Relaxed structures from a DFT study of the reaction MoO2Cl2* → MoOCl2* + O* on Mo(110) precovered with 10.7 O per nm²

They can include metastable forms and reference structures, such as a clean host or a free molecule. Learned potentials proposed many of the starting structures, and made any amorphous part.

A slab (Mo64O12), relaxed in rev-vdW-DF2 with the first 32 atoms held:
76
Lattice="10.9074 0 0 -3.6358 10.2836 0 0 0 22.5" pbc="T T F"
Mo 0 0 6
Mo 2.727 0 6
Mo 5.454 0 6
Mo 8.181 0 6
Mo -0.909 2.571 6
Mo 1.818 2.571 6
Mo 4.545 2.571 6
Mo 7.272 2.571 6
Mo -1.818 5.142 6
Mo 0.909 5.142 6
Mo 3.636 5.142 6
Mo 6.363 5.142 6
Mo -2.727 7.713 6
Mo 0 7.713 6
Mo 2.727 7.713 6
Mo 5.454 7.713 6
Mo 0.909 1.285 8.226
Mo 3.636 1.285 8.226
Mo 6.363 1.285 8.226
Mo 9.089 1.285 8.226
Mo 0 3.856 8.226
Mo 2.727 3.856 8.226
Mo 5.454 3.856 8.226
Mo 8.181 3.856 8.226
Mo -0.909 6.427 8.226
Mo 1.818 6.427 8.226
Mo 4.545 6.427 8.226
Mo 7.272 6.427 8.226
Mo -1.818 8.998 8.226
Mo 0.909 8.998 8.226
Mo 3.636 8.998 8.226
Mo 6.363 8.998 8.226
Mo -0.887 2.559 10.429
Mo 1.825 2.563 10.429
Mo -3.598 10.278 10.45
Mo -0.874 10.277 10.423
Mo 4.55 2.547 10.479
Mo 7.309 2.529 10.475
Mo -1.793 5.12 10.499
Mo 0.899 5.145 10.451
Mo 3.636 5.133 10.478
Mo 6.362 5.098 10.454
Mo -2.67 7.685 10.492
Mo -0.004 7.696 10.516
Mo 2.727 7.716 10.482
Mo 5.486 7.695 10.485
Mo 1.84 10.273 10.466
Mo 4.584 10.261 10.473
Mo 0.967 1.327 12.55
Mo 0.106 3.869 12.611
Mo 6.497 8.81 12.628
Mo 9.22 1.119 12.664
Mo 6.468 1.202 12.725
Mo 3.675 1.37 12.682
Mo 8.327 3.636 12.719
Mo 5.563 3.765 12.712
Mo 2.797 3.899 12.653
Mo 7.257 6.1 12.663
Mo 4.589 6.365 12.749
Mo 1.843 6.472 12.688
Mo 3.726 8.922 12.738
Mo 0.978 9.084 12.73
Mo -1.748 9.195 12.673
Mo -1.117 6.634 13.104
O 8.01 7.799 13.692
O 0.351 5.491 13.782
O 7.879 0.3 13.886
O 4.975 0.447 13.902
O 6.902 2.836 13.903
O 4.057 2.964 13.883
O 8.627 5.24 13.928
O 5.855 5.383 13.943
O 3.119 5.478 13.877
O 5.105 8.001 13.882
O 2.273 8.097 13.911
O -0.466 8.316 13.961
